Relaxed point defects in Lu2W3O12 (Pbcn)

Each is one defect in a periodic cell, named by the atoms that it adds and removes. Nearby atoms may have rearranged, and its site needn't be the most stable one. Unless it was free, the lattice is the bulk crystal's, which may come from another functional.

One O vacancy (Lu8O47W12, charge +2), relaxed in r2SCAN:
67
Lattice="0 9.9115 0 0 0 10.013 13.8246 0 0" pbc="T T T"
O 3.572 1.869 0.12
Lu 5.261 7.517 0.133
O 10.191 8.157 0.069
Lu 1.475 2.49 0.316
O 10.345 3.297 0.363
O 7.341 8.153 0.423
O 13.249 3.191 0.614
O 11.851 5.707 0.928
O 8.821 0.664 0.963
W 8.868 8.796 1.06
W 11.765 3.959 1.216
O 12.885 8.715 1.326
O 5.925 5.769 1.363
O 7.49 3.422 1.615
O 1.112 0.825 1.689
O 2.318 3.617 2.137
O 4.765 8.472 2.072
W 6.623 4.661 2.504
W 13.788 9.665 2.521
O 9.061 8.29 2.763
O 11.644 3.614 2.967
O 12.665 0.791 3.453
O 5.095 3.999 3.459
O 7.741 5.536 3.532
W 3.175 4.142 3.569
O 0.864 8.577 3.598
W 4.976 8.9 3.786
O 5 0.773 4.009
O 2.513 5.676 4.091
O 6.495 8.18 4.355
Lu 11.887 2.359 4.743
Lu 8.553 7.368 4.68
O 3.657 8.224 4.756
O 2.982 2.968 4.86
O 10.576 6.685 5.126
O 9.943 1.766 5.27
Lu 1.676 7.459 5.301
Lu 5.086 2.315 5.53
O 13.469 6.642 5.501
O 7.109 1.602 5.834
O 11.962 4.21 5.849
O 8.782 9.128 5.969
W 11.919 5.981 6.069
W 8.711 0.958 6.281
O 12.999 1.376 6.322
O 5.755 4.193 6.385
O 7.89 6.146 6.37
O 1.177 9.167 6.558
O 2.256 6.38 7.136
O 4.315 1.582 7.317
W 6.846 5.18 7.422
W 0.041 0.295 7.451
O 11.716 6.353 7.793
O 9.009 1.291 7.998
O 12.698 9.174 8.294
O 7.851 4.12 8.442
O 5.892 6.27 8.444
O 0.958 1.257 8.634
W 1.976 6.015 8.859
W 4.745 1.169 9.01
O 1.875 4.254 9.101
O 4.747 9.313 9.111
O 6.353 1.788 9.406
O 0.461 6.768 9.384
Lu 12.216 7.473 9.649
Lu 8.438 2.449 9.789
O 3.295 6.652 9.876

One O vacancy (Lu8O47W12), relaxed in r2SCAN:
67
Lattice="0 9.9115 0 0 0 10.013 13.8246 0 0" pbc="T T T"
O 10.173 8.134 0.141
O 10.544 3.128 0.232
Lu 5.255 7.503 0.287
Lu 1.666 2.416 0.394
O 13.425 3.164 0.653
O 7.33 8.164 0.653
O 8.828 0.719 0.823
O 11.867 5.605 0.933
W 8.887 8.878 1.12
W 11.872 3.846 1.181
O 7.736 3.707 1.317
O 12.913 8.558 1.4
O 5.732 5.795 1.589
O 1.155 0.675 1.656
O 4.611 8.599 2.084
O 2.475 3.344 2.234
W 6.868 4.754 2.464
W 0.006 9.56 2.543
O 9.179 8.567 2.848
O 11.685 3.509 2.917
O 8.039 5.777 3.33
O 12.692 0.688 3.434
O 5.937 3.766 3.614
O 0.901 8.506 3.66
W 4.896 8.914 3.812
W 2.051 3.775 3.903
O 4.884 0.766 4.079
O 6.471 8.235 4.267
O 2.244 5.478 4.362
O 0.654 2.923 4.591
Lu 12.288 2.419 4.738
Lu 8.528 7.483 4.656
O 3.638 8.152 4.809
O 10.187 1.861 5.145
Lu 5.167 2.574 5.249
O 10.52 6.748 5.2
Lu 1.681 7.36 5.363
O 7.272 1.913 5.577
O 13.399 6.718 5.645
O 8.778 9.331 5.815
O 11.909 4.262 5.867
W 8.828 1.179 6.071
W 11.845 6.016 6.144
O 7.702 6.298 6.305
O 12.927 1.224 6.44
O 5.644 4.244 6.606
O 1.183 9.089 6.663
O 4.576 1.469 7.053
O 2.27 6.332 7.221
W 6.834 5.263 7.46
W 0.038 0.207 7.557
O 9.098 1.486 7.801
O 11.591 6.318 7.879
O 8.014 4.241 8.316
O 12.71 9.088 8.433
O 5.971 6.285 8.625
O 0.935 1.227 8.703
W 4.917 1.094 8.765
W 1.986 5.997 8.943
O 4.984 9.243 8.997
O 6.471 1.807 9.237
O 1.996 4.241 9.228
O 0.411 6.666 9.41
Lu 8.522 2.539 9.65
Lu 12.176 7.392 9.718
O 3.652 1.765 9.809
O 3.247 6.775 9.926

One O vacancy (Lu8O47W12, charge -1, atomic moments summing to 0.8 μB), loosely relaxed in r2SCAN:
67
Lattice="0 9.9115 0 0 0 10.013 13.8246 0 0" pbc="T T T"
O 10.152 8.133 0.095
O 10.546 3.134 0.191
Lu 5.246 7.509 0.299
Lu 1.686 2.405 0.434
O 13.427 3.18 0.636
O 7.321 8.186 0.67
O 8.843 0.725 0.795
O 11.837 5.605 0.948
W 8.893 8.887 1.103
W 11.866 3.839 1.167
O 7.75 3.704 1.304
O 12.854 8.515 1.433
O 1.102 0.612 1.611
O 5.753 5.811 1.585
O 4.584 8.626 2.075
O 2.474 3.206 2.258
W 6.895 4.761 2.461
W 13.809 9.515 2.552
O 9.212 8.578 2.828
O 11.66 3.473 2.892
O 8.056 5.795 3.341
O 12.682 0.636 3.462
O 5.965 3.778 3.612
O 0.906 8.455 3.644
W 4.89 8.939 3.801
W 2.126 3.745 3.954
O 4.883 0.784 4.064
O 6.48 8.263 4.214
O 2.291 5.461 4.462
O 0.623 2.882 4.564
Lu 8.527 7.509 4.643
Lu 12.344 2.424 4.728
O 3.652 8.176 4.821
O 10.172 1.887 5.087
Lu 5.034 2.643 5.211
O 10.517 6.753 5.195
Lu 1.703 7.327 5.366
O 7.24 1.94 5.536
O 13.397 6.721 5.678
O 8.764 9.365 5.783
O 11.894 4.269 5.864
W 8.804 1.224 6.018
W 11.836 6.018 6.148
O 7.685 6.35 6.312
O 12.862 1.216 6.475
O 5.631 4.283 6.593
O 1.151 9.097 6.632
O 4.591 1.478 7.04
O 2.295 6.367 7.269
W 6.818 5.293 7.451
W 0.022 0.209 7.557
O 9.082 1.546 7.751
O 11.557 6.311 7.883
O 8.005 4.281 8.308
O 12.717 9.075 8.458
O 5.946 6.298 8.624
W 4.924 1.078 8.745
O 0.925 1.23 8.695
W 1.989 5.993 8.978
O 4.995 9.219 8.971
O 6.476 1.804 9.226
O 2.028 4.236 9.244
O 0.393 6.633 9.425
Lu 8.513 2.554 9.619
Lu 12.166 7.377 9.72
O 3.652 1.73 9.796
O 3.233 6.776 9.982

One O vacancy (Lu8O47W12, charge +1, atomic moments summing to 0.8 μB), loosely relaxed in r2SCAN:
67
Lattice="0 9.9115 0 0 0 10.013 13.8246 0 0" pbc="T T T"
O 10.137 8.132 0.075
Lu 1.557 2.507 0.299
Lu 5.205 7.456 0.261
O 10.393 3.198 0.366
O 13.298 3.182 0.608
O 7.289 8.113 0.573
O 11.834 5.673 0.843
O 8.795 0.63 1.003
W 8.845 8.766 1.12
W 11.796 3.931 1.186
O 12.866 8.705 1.297
O 5.749 5.713 1.541
O 1.131 0.788 1.609
O 7.468 3.417 1.591
O 2.391 3.648 2.01
O 4.63 8.497 2.115
W 13.79 9.675 2.467
W 6.602 4.596 2.587
O 9.107 8.281 2.817
O 11.679 3.65 2.948
O 12.687 0.835 3.389
W 3.114 4.276 3.499
O 5.227 3.834 3.577
O 7.736 5.497 3.602
O 0.846 8.599 3.569
W 4.936 8.91 3.82
O 5.046 0.77 4.012
O 2.325 5.765 4.02
O 6.458 8.149 4.34
Lu 11.919 2.38 4.716
Lu 8.486 7.346 4.714
O 3.621 8.306 4.843
O 3.127 3.128 4.906
O 10.533 6.671 5.087
O 9.985 1.771 5.241
Lu 1.648 7.462 5.272
Lu 5.088 2.41 5.454
O 13.405 6.721 5.528
O 7.167 1.651 5.815
O 11.965 4.232 5.828
O 8.778 9.144 5.963
W 11.871 6.001 6.056
W 8.743 0.983 6.269
O 13.016 1.393 6.29
O 5.799 4.181 6.543
O 7.879 6.203 6.477
O 1.154 9.165 6.575
O 2.27 6.392 7.096
O 4.395 1.438 7.22
W 0.019 0.302 7.444
W 6.882 5.189 7.541
O 11.614 6.362 7.777
O 9.052 1.327 7.986
O 12.646 9.189 8.27
O 7.939 4.148 8.528
O 0.927 1.252 8.637
O 5.912 6.227 8.601
W 1.944 6.019 8.806
W 4.8 1.065 8.917
O 1.868 4.255 9.03
O 4.804 9.212 9.097
O 6.406 1.701 9.32
O 0.395 6.746 9.279
Lu 12.168 7.479 9.614
Lu 8.426 2.427 9.821
O 3.224 6.687 9.849
O 3.606 1.797 10.002
